Relaxed structures: F-43m AlAs(110) on I-42d CuInSe2(110)

6 cells of AlAs(110) on 3 of CuInSe2(110), with [1-12] along [1-11]; the film is strained by +2.5% and +2.1% in the plane and −1.1% along its normal. The learned potential PET-MAD placed the film on the substrate, for up to three pairs of terminations. DFT then relaxed up to 6 Å on each side of the interface, with the rest of the substrate held and the rest of the film rigid, and the same atoms of each slab alone.

The interface (54 Al, 54 As, 33 Cu, 33 In and 66 Se atoms), relaxed in r2SCAN+rVV10:
240
Lattice="7.1032 0 0 -0.067 20.0671 0 0 0 51.84" pbc="T T F"
Se 2.552 0.927 6.538
Se 0.162 7.616 6.538
Se 4.876 14.305 6.538
Se 4.715 4.078 6.704
Se 2.325 10.767 6.704
Se 7.038 17.456 6.704
Cu 2.667 3.074 7.426
In 5.195 6.515 7.409
Cu 0.277 9.763 7.426
In 2.805 13.204 7.409
Cu 4.99 16.452 7.426
In 0.415 19.893 7.409
Cu 3.309 0.126 8.646
Cu 0.919 6.815 8.646
Cu 5.632 13.504 8.646
Se 1.193 4.343 8.75
Se 5.906 11.032 8.75
Se 3.516 17.721 8.75
In 5.916 3.265 8.851
In 3.526 9.954 8.851
In 1.136 16.643 8.851
Se 5.732 0.689 8.982
Se 3.342 7.378 8.982
Se 0.952 14.067 8.982
Se 2.285 0.762 10.75
Se 6.998 7.451 10.75
Se 4.608 14.14 10.75
In 2.359 3.377 10.873
Cu 4.705 6.684 10.857
In -0.031 10.066 10.873
Cu 2.314 13.372 10.857
In 4.682 16.756 10.873
Cu 7.028 20.061 10.857
Se 4.801 4.273 11.008
Se 2.411 10.962 11.008
Se 0.021 17.651 11.008
Se 5.988 0.937 12.798
Se 3.598 7.626 12.798
Se 1.207 14.315 12.798
In 3.552 0 12.922
Cu 5.908 3.345 12.922
In 1.161 6.689 12.922
Cu 3.518 10.034 12.922
In 5.875 13.378 12.922
Cu 1.128 16.723 12.922
Se 1.099 4.08 13.045
Se 5.812 10.769 13.045
Se 3.422 17.458 13.045
Se 4.65 4.08 14.844
Se 2.26 10.769 14.844
Se 6.973 17.458 14.844
In 0 0 14.967
Cu 2.357 3.345 14.967
In 4.713 6.689 14.967
Cu -0.034 10.034 14.967
In 2.323 13.378 14.967
Cu 4.68 16.723 14.967
Se 2.436 0.937 15.091
Se 0.046 7.626 15.091
Se 4.759 14.315 15.091
Se 1.241 4.282 16.89
Se 5.954 10.971 16.89
Se 3.564 17.66 16.89
Cu 3.552 0 17.013
In 5.908 3.345 17.013
Cu 1.161 6.689 17.013
In 3.518 10.034 17.013
Cu 5.875 13.378 17.013
In 1.128 16.723 17.013
Se 5.845 0.735 17.137
Se 3.455 7.424 17.137
Se 1.065 14.113 17.137
Se 2.294 0.735 18.935
Se 7.007 7.424 18.935
Se 4.617 14.113 18.935
Cu 0 0 19.059
In 2.357 3.345 19.059
Cu 4.713 6.689 19.059
In -0.034 10.034 19.059
Cu 2.323 13.378 19.059
In 4.68 16.723 19.059
Se 4.793 4.282 19.182
Se 2.403 10.971 19.182
Se 0.012 17.66 19.182
Se 5.988 0.937 20.981
Se 3.598 7.626 20.981
Se 1.207 14.315 20.981
In 3.552 0 21.105
Cu 5.908 3.345 21.105
In 1.161 6.689 21.105
Cu 3.518 10.034 21.105
In 5.875 13.378 21.105
Cu 1.128 16.723 21.105
Se 1.099 4.08 21.228
Se 5.812 10.769 21.228
Se 3.422 17.458 21.228
Cu 2.478 3.303 23.037
Se 2.153 10.786 22.967
Se 6.969 17.429 23.045
Se 4.764 4.071 23.079
In 4.71 6.685 23.135
In 2.418 13.393 23.117
Cu 4.688 16.678 23.114
Cu 6.969 10.038 23.203
In 6.975 20.036 23.163
Se 2.374 0.915 23.261
Se 0.035 7.636 23.297
Se 4.876 14.292 23.32
Se 1.478 4.319 24.99
Se 5.713 10.968 25.026
Se 3.558 17.662 24.984
In 6.205 3.256 25.131
Se 5.609 0.722 25.23
Cu 1.147 6.669 25.172
In 3.287 10.003 25.17
Cu 6.15 13.357 25.165
In 1.159 16.723 25.207
Se 3.432 7.413 25.267
Cu 3.214 20.025 25.309
Se 1.368 14.136 25.385
Se 1.806 0.843 27.03
Se 1.727 11.027 27.046
In 2.679 3.39 27.101
Cu 4.66 6.69 27.135
Se -0.017 7.476 27.169
Cu 2.93 14.005 27.229
Se 5.221 4.308 27.319
Se 5.34 14.13 27.287
In 4.255 16.654 27.323
Se 6.996 17.841 27.295
Cu 6.419 0.143 27.411
In 6.374 10.008 27.359
As 4.832 0.303 29.227
Al 4.316 7.635 29.233
Al 2.458 1.062 29.349
Al 2.476 11.319 29.312
Al 6.743 14.407 29.301
Al 6.732 4.431 29.397
As 4.695 10.179 29.399
As 2.017 13.743 29.355
As 6.775 6.896 29.54
As 1.936 3.531 29.554
As 6.826 16.897 29.554
Al 4.538 17.951 29.605
As 1.132 10.306 31.2
As 1.112 0.24 31.268
Al 5.837 1.053 31.292
Al 1.12 7.822 31.32
Al 5.867 11.12 31.313
As 5.616 13.605 31.317
Al 3.263 14.469 31.322
As 5.619 3.546 31.358
Al 3.311 4.489 31.374
As 3.386 6.937 31.409
Al 1.078 17.863 31.384
As 3.337 16.95 31.453
As 4.619 0.251 33.291
Al 2.26 1.083 33.29
As 2.153 3.571 33.326
Al 6.921 4.452 33.281
As 6.936 6.947 33.263
Al 4.605 7.804 33.324
As 4.597 10.289 33.277
Al 2.23 11.12 33.274
As 2.133 13.61 33.321
Al 6.891 14.455 33.27
As 6.892 16.953 33.284
Al 4.571 17.841 33.352
As 1.033 0.243 35.274
Al 5.787 1.093 35.275
As 5.757 3.588 35.274
Al 3.408 4.437 35.275
As 3.378 6.932 35.274
Al 1.029 7.782 35.275
As 0.999 10.277 35.274
Al 5.754 11.126 35.275
As 5.724 13.621 35.274
Al 3.375 14.47 35.275
As 3.345 16.966 35.274
Al 0.996 17.815 35.275
As 4.584 0.243 37.256
Al 2.236 1.093 37.256
As 2.205 3.588 37.256
Al 6.96 4.437 37.256
As 6.93 6.932 37.256
Al 4.581 7.782 37.256
As 4.551 10.277 37.256
Al 2.202 11.126 37.256
As 2.172 13.621 37.256
Al 6.926 14.47 37.256
As 6.896 16.966 37.256
Al 4.547 17.815 37.256
As 1.033 0.243 39.237
Al 5.787 1.093 39.238
As 5.757 3.588 39.237
Al 3.408 4.437 39.238
As 3.378 6.932 39.237
Al 1.029 7.782 39.238
As 0.999 10.277 39.237
Al 5.754 11.126 39.238
As 5.724 13.621 39.237
Al 3.375 14.47 39.238
As 3.345 16.966 39.237
Al 0.996 17.815 39.238
As 4.604 0.259 41.23
Al 2.245 1.101 41.201
As 2.225 3.603 41.23
Al 6.97 4.446 41.201
As 6.949 6.948 41.23
Al 4.591 7.791 41.201
As 4.571 10.293 41.23
Al 2.212 11.135 41.201
As 2.192 13.637 41.23
Al 6.936 14.48 41.201
As 6.916 16.982 41.23
Al 4.557 17.824 41.201
As 1.022 0.243 43.187
As 5.746 3.587 43.187
As 3.367 6.932 43.187
As 0.988 10.277 43.187
As 5.713 13.621 43.187
As 3.334 16.965 43.187
Al 5.775 1.093 43.277
Al 3.396 4.437 43.277
Al 1.017 7.782 43.277
Al 5.741 11.126 43.277
Al 3.362 14.471 43.277
Al 0.983 17.815 43.277
Al 2.583 1.337 44.696
Al 0.204 4.682 44.696
Al 4.929 8.026 44.696
Al 2.55 11.371 44.696
Al 0.171 14.715 44.696
Al 4.895 18.06 44.696
As 4.704 0.33 45.35
As 2.326 3.675 45.35
As 7.05 7.019 45.35
As 4.671 10.363 45.35
As 2.292 13.708 45.35
As 7.016 17.053 45.35

The strained slab of F-43m AlAs(110) alone (54 Al and 54 As atoms), relaxed in r2SCAN+rVV10:
108
Lattice="7.1032 0 0 -0.067 20.0671 0 0 0 30.24" pbc="T T F"
As 4.708 0.305 7.027
As 2.328 3.649 7.026
As 7.05 6.994 7.028
As 4.675 10.341 7.027
As 2.296 13.682 7.027
As 7.018 17.027 7.027
Al 2.582 1.314 7.684
Al 0.202 4.658 7.683
Al 4.926 8.006 7.684
Al 2.548 11.346 7.683
Al 0.17 14.691 7.684
Al 4.894 18.038 7.684
Al 5.783 1.064 9.099
Al 3.401 4.409 9.099
Al 1.023 7.753 9.1
Al 5.749 11.099 9.1
Al 3.37 14.442 9.099
Al 0.991 17.786 9.099
As 1.026 0.211 9.189
As 5.748 3.556 9.187
As 3.37 6.902 9.188
As 0.991 10.245 9.188
As 5.716 13.592 9.189
As 3.338 16.935 9.188
As 4.603 0.238 11.145
As 2.224 3.583 11.146
As 6.948 6.926 11.146
As 4.57 10.272 11.146
As 2.192 13.617 11.145
As 6.915 16.961 11.145
Al 2.244 1.081 11.176
Al 6.967 4.424 11.175
Al 4.589 7.769 11.175
Al 2.21 11.114 11.174
Al 6.935 14.458 11.176
Al 4.555 17.802 11.175
As 1.027 0.228 13.138
Al 5.782 1.077 13.139
As 5.752 3.573 13.138
Al 3.403 4.422 13.139
As 3.373 6.917 13.138
Al 1.024 7.766 13.139
As 0.994 10.262 13.138
Al 5.748 11.111 13.139
As 5.718 13.606 13.138
Al 3.369 14.455 13.139
As 3.339 16.951 13.138
Al 0.99 17.8 13.139
As 4.579 0.228 15.12
Al 2.23 1.077 15.12
As 2.2 3.573 15.12
Al 6.954 4.422 15.12
As 6.924 6.917 15.12
Al 4.575 7.766 15.12
As 4.545 10.262 15.12
Al 2.197 11.111 15.12
As 2.167 13.606 15.12
Al 6.921 14.455 15.12
As 6.891 16.951 15.12
Al 4.542 17.8 15.12
As 1.027 0.228 17.101
Al 5.782 1.077 17.102
As 5.752 3.573 17.101
Al 3.403 4.422 17.102
As 3.373 6.917 17.101
Al 1.024 7.766 17.102
As 0.994 10.262 17.101
Al 5.748 11.111 17.102
As 5.718 13.606 17.101
Al 3.369 14.455 17.102
As 3.339 16.951 17.101
Al 0.99 17.8 17.102
As 4.599 0.244 19.094
Al 2.24 1.086 19.065
As 2.22 3.588 19.094
Al 6.964 4.431 19.065
As 6.944 6.933 19.094
Al 4.585 7.775 19.065
As 4.565 10.277 19.094
Al 2.207 11.12 19.065
As 2.186 13.622 19.094
Al 6.931 14.464 19.065
As 6.911 16.966 19.094
Al 4.552 17.809 19.065
As 1.016 0.228 21.051
Al 5.769 1.077 21.141
As 5.741 3.572 21.051
Al 3.39 4.422 21.141
As 3.362 6.917 21.051
Al 1.012 7.767 21.141
As 0.983 10.261 21.051
Al 5.736 11.111 21.141
As 5.707 13.606 21.051
Al 3.357 14.456 21.141
As 3.328 16.95 21.051
Al 0.978 17.8 21.141
Al 2.578 1.322 22.56
Al 0.199 4.667 22.56
Al 4.923 8.011 22.56
Al 2.544 11.356 22.56
Al 0.165 14.7 22.56
Al 4.89 18.045 22.56
As 4.699 0.315 23.214
As 2.32 3.659 23.214
As 7.045 7.004 23.214
As 4.665 10.348 23.214
As 2.287 13.693 23.214
As 7.011 17.037 23.214
